Relaxed surfaces of Mn4IrPd3 (P4mm)

Miller indices refer to the conventional cell with roughly a = 3.8 Å, c = 7.7 Å. A slab's termination, or an adsorbate's site, needn't be the most stable one. Unless it was free, the lattice is the bulk crystal's, which may come from another functional.

A (001) slab (2 Ir, 8 Mn and 6 Pd atoms, net moment 1.5 μB), relaxed in r2SCAN with the first 8 atoms held:
16
Lattice="3.892 0 0 0 3.892 0 0 0 27.7839" pbc="T T F"
Ir 1.946 1.946 10.915
Mn 0 0 11.109
Pd 1.946 0 12.957
Pd 0 1.946 12.957
Mn 0 0 14.827
Pd 1.946 1.946 14.982
Mn 1.946 0 16.845
Mn 0 1.946 16.845
Mn 0 0 7.214
Pd 1.946 1.946 7.336
Mn 1.946 0 9.184
Mn 0 1.946 9.184
Ir 1.946 1.946 18.571
Mn 0 0 18.779
Pd 1.946 0 20.554
Pd 0 1.946 20.554

A (112) slab (5 Ir, 20 Mn and 15 Pd atoms, net moment 0.8 μB), relaxed in r2SCAN with the first 8 atoms held:
40
Lattice="5.5041 0 0 0 9.4383 0 0 0 23.3986" pbc="T T F"
Ir 0 6.04 11.631
Mn 0 1.385 11.677
Mn 1.376 3.827 11.736
Mn 4.128 3.827 11.736
Mn 2.752 6.198 11.744
Pd 1.376 8.501 11.704
Pd 4.128 8.501 11.704
Pd 2.752 1.511 11.767
Pd 1.371 2.29 7.24
Pd 4.133 2.29 7.24
Mn 1.357 7.08 7.203
Mn 4.147 7.08 7.203
Mn 0 4.571 7.252
Pd 2.752 4.73 7.303
Mn 2.752 9.428 7.292
Ir 0 9.224 7.362
Mn 2.752 2.997 9.419
Ir 2.752 7.643 9.352
Pd 1.383 0.689 9.501
Pd 4.121 0.689 9.501
Pd 0 3.129 9.54
Mn 1.38 5.446 9.479
Mn 4.125 5.446 9.479
Mn 0 7.796 9.511
Ir 2.752 4.423 13.85
Pd 1.377 6.886 13.933
Pd 4.127 6.886 13.933
Mn 2.752 9.206 13.945
Mn 1.379 2.197 13.967
Mn 4.125 2.197 13.967
Mn 0 4.595 13.975
Pd 0 9.344 14.037
Ir 0 2.817 16.024
Mn 0 7.565 16.123
Mn 2.752 3.007 16.179
Pd 1.369 5.239 16.155
Pd 4.136 5.239 16.155
Pd 2.752 7.776 16.178
Mn 1.364 0.592 16.3
Mn 4.141 0.592 16.3

A (100) slab (3 Ir, 12 Mn and 9 Pd atoms, net moment 1.5 μB), relaxed in r2SCAN with the first 8 atoms held:
24
Lattice="3.892 0 0 0 7.6673 0 0 0 24.0499" pbc="T T F"
Mn 0 0.007 11.052
Ir 1.946 1.744 11.052
Pd 0 3.786 11.052
Pd 1.946 5.811 11.052
Mn 1.946 0.007 12.998
Mn 0 1.938 12.998
Pd 1.946 3.786 12.998
Mn 0 5.656 12.998
Mn 0 0.096 6.947
Pd 0 3.708 7.164
Pd 1.946 5.871 7.213
Ir 1.946 1.724 7.362
Mn 0 1.933 9.126
Pd 1.946 3.81 9.085
Mn 0 5.656 9.056
Mn 1.946 7.657 9.092
Pd 0 3.789 14.925
Ir 1.946 1.723 15.025
Pd 1.946 5.815 14.952
Mn 0 7.663 14.962
Mn 0 2.012 16.792
Mn 0 5.6 16.803
Pd 1.946 3.82 16.909
Mn 1.946 7.622 16.933

A (113) slab (6 Ir, 24 Mn and 18 Pd atoms, net moment 2 μB), relaxed in r2SCAN with the first 19 atoms held:
48
Lattice="5.5041 0 0 2.752 11.2672 0 0 0 25.1221" pbc="T T F"
Pd 4.128 8.802 10.471
Pd 6.88 8.802 10.471
Mn 2.752 11.083 10.905
Pd 5.504 11.188 11.019
Mn 1.376 2.197 11.448
Mn 4.128 2.197 11.448
Ir 5.504 4.388 11.784
Mn 2.752 4.52 11.926
Pd 4.128 6.785 12.344
Pd 6.88 6.785 12.344
Mn 5.504 9.067 12.778
Pd 2.752 9.172 12.892
Mn 1.376 0.181 13.32
Mn 4.128 0.181 13.32
Ir 2.752 2.371 13.657
Mn 5.504 2.503 13.799
Pd 1.376 4.769 14.217
Pd 4.128 4.769 14.217
Mn 2.752 7.05 14.651
Mn 5.504 3.821 7.315
Pd 2.752 3.973 7.352
Mn 4.144 6.273 7.655
Mn 6.864 6.273 7.655
Ir 5.504 8.336 8.207
Mn 2.752 8.558 8.176
Pd 4.129 10.814 8.598
Pd 6.879 10.814 8.598
Mn 2.752 1.805 9.002
Pd 5.504 1.909 9.099
Mn 1.386 4.21 9.581
Mn 4.118 4.21 9.581
Ir 2.752 6.41 9.878
Mn 5.504 6.506 10.045
Pd 5.504 7.156 14.794
Mn 4.126 9.416 15.169
Mn 6.882 9.416 15.169
Ir 5.504 0.371 15.505
Mn 2.752 0.517 15.63
Pd 1.37 2.768 16.107
Pd 4.134 2.768 16.107
Mn 5.504 5.009 16.502
Pd 2.752 5.227 16.59
Mn 4.141 7.384 17.143
Mn 6.867 7.384 17.143
Ir 5.504 9.616 17.302
Mn 2.752 9.755 17.49
Pd 1.382 0.633 17.867
Pd 4.122 0.633 17.867
